Relaxed structures: Rb2LiRhBr6

Films of Rb2LiRhBr6 with (10-10) faces were cut to different thicknesses. Each has the bulk's composition, and bare surfaces. Indices refer to the conventional cell of the ordered crystal (P-3m1). The in-plane lattice was held at the bulk's, and all atoms relaxed.

Rb2LiRhBr6 (P-3m1), relaxed in r2SCAN+rVV10:
{"group": "P-3m1", "cell": {"a": 7.269, "c": 6.291}, "sites": [["Br", "6i", 0.1622, 0.3244, 0.7298], ["Li", "1a", 0, 0, 0], ["Rb", "2d", "1/3", "2/3", 0.2716], ["Rh", "1b", 0, 0, 0.5]]}

The (10-10) surface of Rb2LiRhBr6 (P-3m1), 6.3 Å film, relaxed in HSE06:
10
Lattice="7.46 0 0 0 6.5213 0 0 0 17.1988" pbc="T T F"
Br 3.73 1.732 6.625
Rb 0 1.83 6.847
Br 1.98 4.688 7.523
Br 5.48 4.688 7.523
Li 3.73 0 8.599
Rh 3.73 3.261 8.599
Br 1.98 1.834 9.676
Br 5.48 1.834 9.676
Rb 0 4.691 10.351
Br 3.73 4.789 10.573

The (10-10) surface of Rb2LiRhBr6 (P-3m1), 6.3 Å film, relaxed in PBEsol:
10
Lattice="7.2726 0 0 0 6.3946 0 0 0 17.1988" pbc="T T F"
Br 3.636 1.691 6.625
Rb 0 1.764 6.874
Br 1.897 4.608 7.519
Br 5.376 4.608 7.519
Li 3.636 0 8.599
Rh 3.636 3.197 8.599
Br 1.897 1.786 9.68
Br 5.376 1.786 9.68
Rb 0 4.631 10.324
Br 3.636 4.704 10.573

The (10-10) surface of Rb2LiRhBr6 (P-3m1), 6.3 Å film, relaxed in r2SCAN:
10
Lattice="7.3791 0 0 0 6.4303 0 0 0 17.1988" pbc="T T F"
Br 3.69 1.696 6.601
Rb 0 1.729 6.841
Br 1.925 4.642 7.51
Br 5.454 4.642 7.51
Li 3.69 0 8.599
Rh 3.69 3.215 8.599
Br 1.925 1.789 9.688
Br 5.454 1.789 9.688
Rb 0 4.701 10.358
Br 3.69 4.735 10.598

The (10-10) surface of Rb2LiRhBr6 (P-3m1), 6.3 Å film, relaxed in r2SCAN+rVV10:
10
Lattice="7.2689 0 0 0 6.2908 0 0 0 17.1988" pbc="T T F"
Br 3.634 1.649 6.591
Rb 0 1.622 6.841
Br 1.87 4.557 7.505
Br 5.399 4.557 7.505
Li 3.634 0 8.599
Rh 3.634 3.145 8.599
Br 1.87 1.734 9.694
Br 5.399 1.734 9.694
Rb 0 4.669 10.358
Br 3.634 4.642 10.608

The (10-10) surface of Rb2LiRhBr6 (P-3m1), 12.6 Å film, relaxed in HSE06:
20
Lattice="7.46 0 0 0 6.5213 0 0 0 23.497" pbc="T T F"
Br 3.73 1.592 6.504
Rb 0 1.696 6.772
Br 1.966 4.531 7.468
Br 5.494 4.531 7.468
Li 3.73 6.332 8.42
Rh 3.73 3.093 8.495
Br 1.999 1.646 9.569
Br 5.461 1.646 9.569
Br 3.73 4.604 10.481
Rb 0 4.523 10.614
Rb 3.73 1.998 12.883
Br 0 1.917 13.016
Br 1.731 4.875 13.928
Br 5.729 4.875 13.928
Rh 0 3.428 15.002
Li 0 0.189 15.077
Br 1.764 1.99 16.029
Br 5.696 1.99 16.029
Rb 3.73 4.825 16.725
Br 0 4.929 16.993

The (10-10) surface of Rb2LiRhBr6 (P-3m1), 12.6 Å film, relaxed in PBEsol:
20
Lattice="7.2726 0 0 0 6.3946 0 0 0 23.497" pbc="T T F"
Br 3.636 1.566 6.586
Rb 0 1.636 6.873
Br 1.876 4.467 7.549
Br 5.396 4.467 7.549
Li 3.636 6.227 8.517
Rh 3.636 3.047 8.575
Br 1.914 1.616 9.654
Br 5.359 1.616 9.654
Rb 0 4.473 10.632
Br 3.636 4.538 10.56
Br 0 1.857 12.937
Rb 3.636 1.921 12.865
Br 1.722 4.779 13.843
Br 5.55 4.779 13.843
Rh 0 3.348 14.922
Li 0 0.168 14.98
Br 1.76 1.927 15.948
Br 5.513 1.927 15.948
Rb 3.636 4.759 16.624
Br 0 4.829 16.911

The (10-10) surface of Rb2LiRhBr6 (P-3m1), 12.6 Å film, relaxed in r2SCAN:
20
Lattice="7.3791 0 0 0 6.4303 0 0 0 23.497" pbc="T T F"
Br 3.69 1.579 6.516
Rb 0 1.604 6.799
Br 1.906 4.508 7.494
Br 5.473 4.508 7.494
Rh 3.69 3.073 8.529
Li 3.69 6.267 8.465
Br 1.944 1.626 9.617
Br 5.436 1.626 9.617
Br 3.69 4.575 10.541
Rb 0 4.543 10.633
Rb 3.69 1.887 12.864
Br 0 1.855 12.956
Br 1.746 4.804 13.88
Br 5.633 4.804 13.88
Li 0 0.163 15.032
Rh 0 3.357 14.968
Br 1.784 1.922 16.003
Br 5.595 1.922 16.003
Rb 3.69 4.826 16.698
Br 0 4.851 16.981

The (10-10) surface of Rb2LiRhBr6 (P-3m1), 12.6 Å film, relaxed in r2SCAN+rVV10:
20
Lattice="7.2689 0 0 0 6.2908 0 0 0 23.497" pbc="T T F"
Br 3.634 1.514 6.55
Rb 0 1.472 6.84
Br 1.849 4.406 7.531
Br 5.42 4.406 7.531
Li 3.634 6.117 8.516
Rh 3.634 2.989 8.57
Br 1.887 1.559 9.665
Br 5.382 1.559 9.665
Rb 0 4.517 10.642
Br 3.634 4.472 10.588
Br 0 1.819 12.909
Rb 3.634 1.774 12.855
Br 1.747 4.732 13.832
Br 5.522 4.732 13.832
Rh 0 3.302 14.927
Li 0 0.174 14.981
Br 1.786 1.885 15.966
Br 5.483 1.885 15.966
Rb 3.634 4.819 16.657
Br 0 4.777 16.947

The (10-10) surface of Rb2LiRhBr6 (P-3m1), 18.9 Å film, relaxed in HSE06:
30
Lattice="7.46 0 0 0 6.5213 0 0 0 29.7953" pbc="T T F"
Br 3.73 1.709 6.428
Rb 0 1.813 6.693
Br 1.964 4.643 7.409
Br 5.496 4.643 7.409
Li 3.73 6.435 8.347
Rh 3.73 3.2 8.425
Br 2 1.744 9.487
Br 5.46 1.744 9.487
Br 3.73 4.696 10.425
Rb 0 4.559 10.592
Rb 3.73 1.945 12.76
Br 0 1.788 12.887
Br 1.745 4.726 13.885
Br 5.715 4.726 13.885
Li 0 0 14.898
Rh 0 3.261 14.898
Br 1.745 1.796 15.91
Br 5.715 1.796 15.91
Br 0 4.733 16.909
Rb 3.73 4.576 17.035
Rb 0 1.962 19.203
Br 3.73 1.825 19.37
Br 2 4.777 20.308
Br 5.46 4.777 20.308
Li 3.73 0.086 21.449
Rh 3.73 3.321 21.37
Br 1.964 1.879 22.386
Br 5.496 1.879 22.386
Rb 0 4.709 23.102
Br 3.73 4.812 23.368

The (10-10) surface of Rb2LiRhBr6 (P-3m1), 18.9 Å film, relaxed in PBEsol:
30
Lattice="7.2726 0 0 0 6.3946 0 0 0 29.7953" pbc="T T F"
Br 3.636 1.666 6.58
Rb 0 1.736 6.863
Br 1.874 4.563 7.561
Br 5.399 4.563 7.561
Li 3.636 6.313 8.513
Rh 3.636 3.138 8.575
Br 1.915 1.698 9.641
Br 5.358 1.698 9.641
Br 3.636 4.614 10.574
Rb 0 4.501 10.683
Rb 3.636 1.867 12.817
Br 0 1.743 12.889
Br 1.742 4.645 13.885
Br 5.531 4.645 13.885
Li 0 0 14.898
Rh 0 3.197 14.898
Br 1.742 1.75 15.911
Br 5.531 1.75 15.911
Br 0 4.652 16.906
Rb 3.636 4.527 16.978
Rb 0 1.893 19.112
Br 3.636 1.781 19.221
Br 1.915 4.697 20.154
Br 5.358 4.697 20.154
Rh 3.636 3.257 21.22
Li 3.636 0.082 21.282
Br 1.874 1.832 22.234
Br 5.399 1.832 22.234
Rb 0 4.659 22.932
Br 3.636 4.729 23.215

The (10-10) surface of Rb2LiRhBr6 (P-3m1), 18.9 Å film, relaxed in r2SCAN:
30
Lattice="7.3791 0 0 0 6.4303 0 0 0 29.7953" pbc="T T F"
Br 3.69 1.674 6.464
Rb 0 1.695 6.745
Br 1.904 4.598 7.458
Br 5.475 4.598 7.458
Li 3.69 6.349 8.417
Rh 3.69 3.16 8.483
Br 1.945 1.705 9.56
Br 5.434 1.705 9.56
Br 3.69 4.648 10.508
Rb 0 4.57 10.629
Rb 3.69 1.833 12.783
Br 0 1.746 12.865
Br 1.764 4.676 13.872
Br 5.615 4.676 13.872
Li 0 0 14.898
Rh 0 3.215 14.898
Br 1.764 1.755 15.923
Br 5.615 1.755 15.923
Br 0 4.684 16.93
Rb 3.69 4.597 17.013
Rb 0 1.861 19.166
Br 3.69 1.782 19.287
Br 1.945 4.725 20.235
Br 5.434 4.725 20.235
Rh 3.69 3.271 21.312
Li 3.69 0.081 21.379
Br 1.904 1.832 22.337
Br 5.475 1.832 22.337
Rb 0 4.735 23.05
Br 3.69 4.756 23.331

The (10-10) surface of Rb2LiRhBr6 (P-3m1), 18.9 Å film, relaxed in r2SCAN+rVV10:
30
Lattice="7.2689 0 0 0 6.2908 0 0 0 29.7953" pbc="T T F"
Br 3.634 1.628 6.547
Rb 0 1.578 6.836
Br 1.846 4.515 7.544
Br 5.423 4.515 7.544
Li 3.634 6.217 8.517
Rh 3.634 3.094 8.572
Br 1.889 1.656 9.655
Br 5.38 1.656 9.655
Br 3.634 4.563 10.605
Rb 0 4.55 10.69
Rb 3.634 1.705 12.815
Br 0 1.692 12.862
Br 1.768 4.587 13.868
Br 5.501 4.587 13.868
Li 0 0 14.898
Rh 0 3.145 14.898
Br 1.768 1.703 15.927
Br 5.501 1.703 15.927
Br 0 4.599 16.933
Rb 3.634 4.586 16.981
Rb 0 1.741 19.105
Br 3.634 1.728 19.19
Br 1.889 4.634 20.14
Br 5.38 4.634 20.14
Rh 3.634 3.197 21.223
Li 3.634 0.074 21.279
Br 1.846 1.775 22.251
Br 5.423 1.775 22.251
Rb 0 4.713 22.959
Br 3.634 4.663 23.248
